Relaxed structures from a DFT study of O on N's site in a stack of amorphous ZrO2 between TiN(001) electrodes with 5.2 more O per nm²

They can include metastable forms and reference structures, such as a clean host or a free molecule. Learned potentials proposed many of the starting structures, and made any amorphous part.

A periodic cell (N64O117Ti65Zr52), relaxed in r2SCAN:
298
Lattice="10.79 0 0 0 10.79 0 -0.3467 -0.4592 28.3002" pbc="T T T"
Ti 5.042 5.854 0.032
Ti 2.503 7.526 0.049
Ti 6.693 8.278 0.035
N 10.4 0.419 0.099
N 7.935 2.074 0.116
N 1.294 2.943 0.141
N 2.934 5.458 0.122
N 7.108 6.233 0.15
N 0.455 7.152 0.103
N 8.771 8.724 0.139
N 6.26 10.38 0.115
N 3.771 1.267 0.221
N 5.456 3.748 0.156
N 9.615 4.56 0.157
Ti 4.191 9.935 0.169
N 4.589 7.892 0.25
N 2.135 9.529 0.263
N 10.011 2.498 2.148
N 8.354 0.016 2.161
Ti 10.432 0.41 2.168
N 1.696 0.848 2.189
Ti 3.742 1.283 2.238
N 5.859 1.675 2.168
Ti 7.961 2.095 2.197
Ti 1.268 2.9 2.21
N 3.357 3.349 2.154
Ti 5.464 3.755 2.228
N 7.526 4.16 2.184
Ti 9.598 4.58 2.191
N 0.871 5.009 2.159
Ti 2.923 5.402 2.229
N 5.026 5.82 2.187
Ti 7.132 6.23 2.238
N 9.182 6.658 2.17
Ti 0.434 7.105 2.203
N 2.519 7.486 2.188
N 6.697 8.315 2.187
Ti 8.8 8.747 2.188
N 0.042 9.157 2.231
N 4.195 9.978 2.238
Ti 6.299 10.398 2.237
Ti 4.609 7.88 2.272
Ti 2.068 9.583 2.263
Ti 8.347 0.017 4.32
N 10.421 0.435 4.306
N 3.778 1.264 4.345
Ti 5.863 1.679 4.309
N 7.934 2.091 4.303
Ti 10.006 2.501 4.305
N 1.288 2.923 4.325
Ti 3.363 3.339 4.329
N 5.443 3.752 4.319
Ti 7.524 4.162 4.335
N 9.594 4.582 4.311
Ti 0.871 5.005 4.327
N 2.944 5.412 4.328
Ti 5.023 5.822 4.317
N 7.106 6.24 4.339
Ti 9.185 6.661 4.31
N 0.452 7.077 4.328
Ti 2.511 7.489 4.342
Ti 6.708 8.32 4.296
N 8.762 8.731 4.317
Ti 4.201 9.986 4.309
N 6.275 10.393 4.328
Ti 1.699 0.843 4.374
N 4.613 7.901 4.361
Ti 0.033 9.151 4.376
N 2.117 9.566 4.37
N 8.339 0.022 6.442
Ti 10.424 0.453 6.425
Ti 7.944 2.089 6.397
N 10.008 2.507 6.446
Ti 1.278 2.925 6.42
Ti 5.434 3.75 6.397
Ti 9.596 4.577 6.435
Ti 2.946 5.431 6.433
Ti 7.118 6.256 6.444
Ti 0.405 7.054 6.43
Ti 4.654 7.919 6.412
Ti 8.713 8.721 6.433
Ti 6.233 10.378 6.44
N 1.713 0.845 6.495
Ti 3.795 1.237 6.451
N 5.859 1.685 6.458
N 3.361 3.334 6.483
N 7.515 4.164 6.464
N 0.874 4.997 6.477
N 5.027 5.825 6.471
N 9.165 6.661 6.469
N 2.527 7.49 6.502
N 6.683 8.314 6.466
N 0.043 9.148 6.484
Ti 2.176 9.564 6.466
N 4.203 9.968 6.471
N 9.597 4.553 8.448
O 4.623 7.881 8.415
N 10.389 0.456 8.453
N 3.82 1.246 8.517
N 7.95 2.087 8.485
N 5.425 3.771 8.489
N 2.955 5.427 8.503
N 7.101 6.203 8.528
N 8.751 8.778 8.463
N 6.26 10.435 8.456
N 1.271 2.913 8.596
Ti 7.558 4.115 8.643
N 0.425 7.065 8.554
Ti -0.029 9.162 8.627
N 2.178 9.573 8.636
Ti 8.325 0.068 8.663
Ti 1.709 0.841 8.665
Ti 3.385 3.333 8.709
Ti 0.854 5.006 8.736
Ti 5.025 5.722 8.734
Ti 2.446 7.464 8.685
Ti 5.825 1.743 8.772
Ti 9.999 2.497 8.828
Ti 9.115 6.67 9.002
Ti 6.787 8.301 9.094
Ti 4.404 10.003 9.103
O 5.613 8.978 10.417
O 8.128 0.089 10.486
O 1.518 0.841 10.505
O 7.626 3.901 10.5
O 5.133 5.879 10.543
O 2.695 7.674 10.517
O 7.828 7.688 10.482
O 0.018 9.271 10.47
O 5.906 1.937 10.595
O 3.291 3.251 10.575
O 0.947 4.869 10.573
O 10.014 2.522 10.659
O 9.312 5.896 10.651
O 3.873 10.529 10.844
Zr 2.015 9.62 11.14
Zr 1.342 2.872 11.304
Zr 7.276 5.673 11.542
Zr 7.895 1.988 11.63
Zr 9.138 9.466 11.867
Zr 3.888 6.695 12.097
Zr 4.622 2.765 12.244
Zr 10.597 5.732 12.238
Zr 5.422 9.904 12.325
O 9.242 0.577 12.544
O 10.111 7.721 12.458
O 7.293 9.077 12.532
O 6.196 4.073 12.599
O 2.573 1.965 12.701
O 3.733 8.668 12.699
O 5.992 6.725 12.808
O 6.143 1.013 12.853
O 3.669 4.7 12.907
O 1.779 6.702 12.85
O 1.065 9.946 12.862
O 0.855 4.059 12.98
O 8.691 5.261 13.028
O 8.334 2.608 13.538
O 4.006 0.01 13.938
O 9.239 9.315 14.146
Zr 2.036 0.639 14.184
Zr 0.386 8.27 14.156
O 4.702 2.798 14.273
Zr 2.082 5.247 14.334
O 3.939 6.639 14.266
Zr 5.345 5.009 14.419
Zr 7.385 8.039 14.432
O 5.787 9.183 14.419
O 0.091 6.144 14.469
Zr 9.101 0.878 14.556
O 0.255 1.473 14.633
Zr 8.367 4.22 14.927
Zr 3.827 8.72 14.949
O 7.085 6.069 14.967
Zr 5.397 1.059 15.115
O 1.943 9.446 15.138
O 7.329 0.767 15.717
O 6.624 3.788 15.794
O 2.117 6.677 15.948
O 2.418 1.508 15.977
O 9.25 2.613 15.995
O 1.033 4.203 16.008
O -0.181 8.113 16.064
O 4.281 4.923 16.251
O 9.735 0.04 16.451
O 9.135 5.416 16.47
O 7.349 8.208 16.538
O 4.517 10.296 16.458
Zr 0.529 2.332 16.617
O 4.585 7.735 16.581
Zr 0.235 6.142 16.696
O 4.825 1.999 16.814
Zr 3.391 6.351 17.545
Zr 8.382 1.047 17.625
Zr 5.47 3.701 17.64
Zr 0.044 9.447 17.604
O 1.096 0.437 17.799
Zr 8.05 6.592 17.777
Zr 5.669 9.043 17.786
Zr 3.281 0.985 17.894
O 9.962 7.429 18.247
O 9.957 2.239 18.427
O 1.423 5.924 18.407
O 6.928 -0.139 18.464
O 1.886 2.651 18.489
O 7.213 2.66 18.452
O 1.787 8.743 18.5
O 6.583 5.412 18.574
O 4.016 4.809 18.732
O 4.444 10.286 19.015
O 9.633 10.354 19.033
O 4.424 7.619 19.052
O 7.134 7.974 19.119
O 4.439 2.245 19.189
O 9.224 5.281 19.194
Zr 0.41 1.215 19.705
O 2.355 0.413 19.94
Zr 2.911 3.671 20.01
Zr 8.166 3.739 19.975
Zr 0.06 6.527 19.976
Zr 3.028 9.06 20.028
Zr 5.931 0.911 20.168
Zr 5.886 6.692 20.438
Zr 8.205 9.373 20.509
O 8.003 0.706 20.759
O 10.004 8.22 20.761
O 6.439 2.75 20.98
O 1.648 7.652 21.018
O 6.212 9.761 20.997
O 1.289 2.58 21.099
O 1.733 5.103 21.09
O 9.512 2.887 21.23
O 7.224 5.109 21.242
O 4.547 5.328 21.367
O 0.208 0.246 21.596
O 10.023 5.59 21.646
O 7.283 7.587 21.618
O 4.364 7.839 21.606
O 3.686 2.948 21.693
O 4.661 0.654 21.822
Zr 2.636 1.111 21.996
O 2.72 9.788 21.99
Zr 2.873 6.352 22.347
Zr 0.495 8.95 22.337
Zr 5.57 3.792 22.439
Zr 0.292 4.044 22.409
Zr 9.043 1.146 22.502
O 8.901 9.75 22.459
Zr 5.01 9.569 22.669
Zr 8.261 6.217 22.766
O 7.727 2.399 23.497
O 9.99 7.644 23.561
O 1.925 7.763 23.583
O 10.399 2.506 23.683
O 6.698 5.112 23.743
O 2.122 1.815 23.844
O 1.473 5.145 23.79
O 3.978 5.696 23.993
O 6.615 9.94 23.977
O 1.042 10.097 24.03
O 4.877 2.87 24.067
O 9.531 4.95 24.05
O 7.525 7.407 24.308
O 3.948 -0.213 24.375
O 9.424 0.299 24.429
O 4.655 8.229 24.402
Zr 8.604 9.189 24.493
Zr 8.626 3.328 24.945
Zr 5.705 6.532 24.933
Zr 0.461 1.063 24.975
Zr 2.448 9.031 25.073
Zr 3.794 1.751 25.17
Zr -0.249 6.433 25.285
Zr 2.723 5.165 25.585
Zr 5.647 9.806 25.791
O 9.96 8.275 26.028
O 1.99 7.097 26.216
O 2.011 1.139 26.329
O 9.82 2.182 26.302
O 0.696 4.777 26.326
O 7.755 10.081 26.334
O 5.325 1.009 26.416
O 3.165 3.352 26.367
O 7.229 3.641 26.356
O 8.963 5.904 26.412
O 4.618 5.611 26.451
O 6.177 7.881 26.499
O 0.844 9.936 26.529
O 3.76 9.407 26.623
Ti -0.24 8.805 27.776
Ti 1.439 0.327 27.972
Ti 7.159 3.689 28.123
Ti 7.977 10.317 28.133
Ti 9.685 2.067 28.17
Ti 0.529 4.543 28.171
Ti 8.831 6.206 28.182
Ti 5.496 1.243 28.293
Ti 2.981 2.893 28.271

A periodic cell (N64O117Ti65Zr52), relaxed in r2SCAN:
298
Lattice="10.79 0 0 0 10.79 0 -0.3467 -0.4592 28.3002" pbc="T T T"
Ti 5.845 1.664 0.01
Ti 5.037 5.824 0.04
Ti 6.696 8.245 0.048
N 10.403 0.383 0.102
N 7.938 2.036 0.116
N 1.301 2.909 0.14
N 9.615 4.528 0.15
N 2.936 5.426 0.115
N 7.111 6.2 0.134
N 0.455 7.117 0.091
Ti 2.505 7.492 0.07
N 8.775 8.691 0.141
N 6.266 10.349 0.12
N 3.775 1.23 0.229
N 5.454 3.712 0.152
N 4.593 7.86 0.244
Ti 4.192 9.9 0.181
N 2.139 9.496 0.268
N 10.017 2.46 2.139
N 0.874 4.974 2.148
N 8.359 -0.023 2.163
Ti 10.438 0.371 2.171
N 1.702 0.812 2.189
Ti 3.749 1.251 2.243
N 5.862 1.635 2.173
Ti 7.962 2.053 2.194
Ti 1.279 2.861 2.207
N 3.361 3.313 2.152
Ti 5.46 3.723 2.223
N 7.528 4.123 2.174
Ti 9.608 4.548 2.189
Ti 2.922 5.361 2.224
N 5.029 5.784 2.176
Ti 7.137 6.196 2.218
N 9.184 6.623 2.159
Ti 0.43 7.072 2.196
N 2.523 7.451 2.185
N 6.702 8.276 2.178
Ti 8.803 8.705 2.178
N 0.047 9.119 2.231
N 4.2 9.94 2.246
Ti 6.301 10.353 2.239
Ti 4.616 7.839 2.264
Ti 2.077 9.553 2.271
Ti 8.359 -0.032 4.338
N 10.434 0.394 4.293
N 3.786 1.222 4.35
Ti 5.875 1.633 4.306
N 7.943 2.05 4.286
Ti 10.01 2.474 4.289
N 1.295 2.889 4.321
Ti 3.372 3.303 4.33
N 5.446 3.71 4.308
Ti 7.525 4.114 4.321
N 9.596 4.546 4.3
Ti 0.874 4.98 4.315
N 2.948 5.376 4.321
Ti 5.027 5.791 4.299
N 7.108 6.197 4.325
Ti 9.18 6.619 4.298
N 0.455 7.039 4.325
Ti 2.514 7.454 4.336
Ti 6.703 8.283 4.274
N 8.766 8.689 4.323
Ti 4.209 9.94 4.318
N 6.283 10.352 4.344
Ti 1.705 0.799 4.381
N 4.614 7.864 4.367
Ti 0.044 9.101 4.379
N 2.124 9.527 4.375
N 8.363 -0.025 6.43
Ti 10.469 0.418 6.395
Ti 7.956 2.046 6.361
N 10.023 2.472 6.421
Ti 1.287 2.893 6.415
Ti 5.43 3.702 6.384
N 7.524 4.101 6.415
Ti 9.613 4.542 6.413
Ti 2.938 5.393 6.423
N 5.025 5.781 6.445
Ti 0.407 7.022 6.439
Ti 4.683 7.874 6.449
N 6.686 8.268 6.389
N 1.732 0.812 6.5
Ti 3.804 1.203 6.456
N 5.873 1.637 6.456
N 3.365 3.297 6.485
N 0.877 4.963 6.469
Ti 7.111 6.223 6.459
N 9.16 6.62 6.472
N 2.52 7.449 6.472
Ti 8.7 8.652 6.472
N 0.056 9.108 6.493
Ti 2.188 9.525 6.464
N 4.22 9.927 6.517
Ti 6.24 10.313 6.47
N 9.597 4.529 8.436
N 7.114 5.974 8.404
O 4.466 7.786 8.383
Ti 8.463 0.105 8.47
N 10.438 0.427 8.451
N 3.848 1.22 8.526
N 7.983 2.04 8.465
N 5.427 3.726 8.473
N 2.946 5.39 8.489
N 0.439 7.04 8.518
N 8.803 8.716 8.491
N 6.295 10.434 8.534
N 1.277 2.899 8.603
Ti 7.558 4.04 8.55
Ti 0.016 9.076 8.639
Ti 1.675 0.808 8.668
Ti 3.391 3.309 8.677
Ti 0.837 5.009 8.735
Ti 5.071 5.716 8.707
Ti 2.506 7.417 8.687
N 2.187 9.551 8.674
Ti 5.848 1.701 8.786
Ti 10.02 2.513 8.844
Ti 8.952 6.66 8.937
Ti 4.384 10.012 9.043
Ti 7.161 9.062 10.031
O 7.566 7.36 10.34
O 8.334 10.577 10.36
O 1.471 0.821 10.526
O 7.648 3.911 10.463
O 5.08 5.809 10.497
O 2.662 7.647 10.543
O 5.383 8.962 10.467
O 0.046 9.176 10.534
O 5.929 1.909 10.631
O 10.057 2.585 10.649
O 3.284 3.22 10.575
O 0.963 4.88 10.582
O 9.397 6.041 10.632
O 3.832 -0.164 10.879
Zr 2.049 9.61 11.147
Zr 1.33 2.867 11.272
Zr 7.283 5.635 11.508
Zr 7.727 2.283 11.821
Zr 9.409 9.728 12.025
Zr 3.904 6.699 12.062
O 7.329 9.231 12.082
Zr 4.538 2.752 12.236
Zr 10.593 5.744 12.229
Zr 5.339 10 12.325
O 9.169 0.863 12.526
O 6.23 3.972 12.524
O 2.554 1.952 12.732
O 5.909 6.638 12.684
O 3.66 8.714 12.694
O 9.897 7.754 12.806
O 6.094 1.095 12.909
O 3.677 4.716 12.888
O 8.783 5.018 12.892
O 1.725 6.733 12.93
O 0.902 9.916 12.873
O 0.895 4.071 12.972
O 8.105 2.663 13.772
O 4.033 0.04 13.963
Zr 2.01 0.632 14.216
O 3.975 6.68 14.242
Zr 0.615 8.117 14.176
O 8.968 9.668 14.177
O 4.692 2.897 14.297
O 5.892 9.142 14.25
Zr 5.373 5.063 14.371
Zr 2.08 5.153 14.367
O 0.042 5.991 14.515
Zr 7.572 8.161 14.524
Zr 9.046 0.991 14.616
O 0.249 1.485 14.657
O 7.252 6.132 14.7
Zr 8.447 4.351 14.936
Zr 3.935 8.758 14.931
Zr 5.396 1.158 15.137
O 2.023 9.448 15.11
O 7.296 0.879 15.827
O 6.639 4.007 15.848
O 2.058 6.75 15.869
O 2.436 1.5 15.979
O 9.301 2.724 16.034
O 10.554 8.148 15.979
O 1.099 4.207 16.058
O 4.242 4.991 16.186
O 4.651 10.3 16.404
O 9.714 0.122 16.495
O 9.099 5.495 16.544
O 7.387 8.201 16.535
O 4.612 7.757 16.58
Zr 0.516 2.335 16.653
Zr 0.217 6.167 16.699
O 4.812 2.068 16.849
Zr 3.366 6.393 17.507
Zr 5.483 3.79 17.614
Zr 0.016 9.481 17.587
Zr 8.362 1.091 17.701
O 1.086 0.467 17.801
Zr 5.655 9.087 17.821
Zr 3.263 1.063 17.938
Zr 8.074 6.613 17.909
O 9.993 7.479 18.244
O 1.421 5.971 18.38
O 6.924 -0.115 18.514
O 9.959 2.272 18.472
O 1.903 2.672 18.503
O 7.196 2.716 18.489
O 1.767 8.785 18.474
O 6.556 5.452 18.64
O 3.977 4.837 18.667
O 4.397 7.654 19.047
O 4.419 10.324 18.991
O 9.634 10.371 19.048
O 7.116 8.023 19.136
O 4.43 2.279 19.248
O 9.198 5.338 19.238
Zr 0.407 1.229 19.732
O 2.345 0.433 19.941
Zr 2.933 3.719 20.043
Zr 8.127 3.774 20.037
Zr 0.08 6.569 20.001
Zr 3.003 9.089 20.02
Zr 5.915 0.953 20.215
Zr 5.86 6.736 20.467
Zr 8.197 9.418 20.547
O 8.002 0.751 20.777
O 10 8.247 20.768
O 6.431 2.782 21.048
O 1.648 7.684 21.007
O 6.191 9.794 21.009
O 1.288 2.61 21.099
O 1.707 5.142 21.078
O 9.488 2.937 21.273
O 7.192 5.154 21.271
O 4.501 5.331 21.299
O 0.215 0.274 21.612
O 10.021 5.633 21.649
O 7.284 7.622 21.629
O 4.361 7.85 21.619
O 3.662 2.987 21.74
O 4.642 0.681 21.845
Zr 2.617 1.133 22.018
O 2.71 9.809 21.977
Zr 0.273 4.074 22.421
Zr 2.861 6.365 22.36
Zr 0.498 8.977 22.356
Zr 5.527 3.844 22.484
O 8.895 9.78 22.471
Zr 9.038 1.179 22.551
Zr 4.996 9.58 22.694
Zr 8.267 6.247 22.785
O 7.756 2.399 23.571
O 10 7.67 23.572
O 1.936 7.787 23.57
O 10.421 2.516 23.695
O 6.715 5.12 23.762
O 1.485 5.166 23.777
O 2.136 1.824 23.864
O 9.557 4.961 24.025
O 4.005 5.654 23.954
O 6.611 9.94 23.983
O 1.055 10.114 24.034
O 4.893 2.866 24.087
O 7.535 7.414 24.321
O 3.942 -0.231 24.382
O 9.45 0.29 24.445
O 4.664 8.21 24.398
Zr 8.609 9.195 24.516
Zr 5.708 6.528 24.948
Zr 0.469 1.077 24.998
Zr 8.653 3.366 25
Zr 2.428 9.031 25.108
Zr 3.812 1.734 25.189
Zr -0.232 6.426 25.304
Zr 2.731 5.142 25.58
Zr 5.65 9.782 25.803
O 9.951 8.252 26.046
O 1.973 7.074 26.19
O 2.034 1.097 26.334
O 9.832 2.176 26.31
O 0.707 4.746 26.313
O 7.758 10.06 26.337
O 5.329 0.98 26.424
O 3.161 3.329 26.364
O 7.213 3.617 26.364
O 4.605 5.598 26.438
O 8.973 5.839 26.392
O 6.181 7.863 26.501
O 0.851 9.902 26.534
O 3.765 9.379 26.627
Ti -0.238 8.771 27.796
Ti 1.446 0.29 27.984
Ti 7.154 3.654 28.134
Ti 7.983 10.291 28.14
Ti 9.688 2.038 28.195
Ti 0.538 4.511 28.169
Ti 8.836 6.16 28.178
Ti 2.984 2.858 28.276
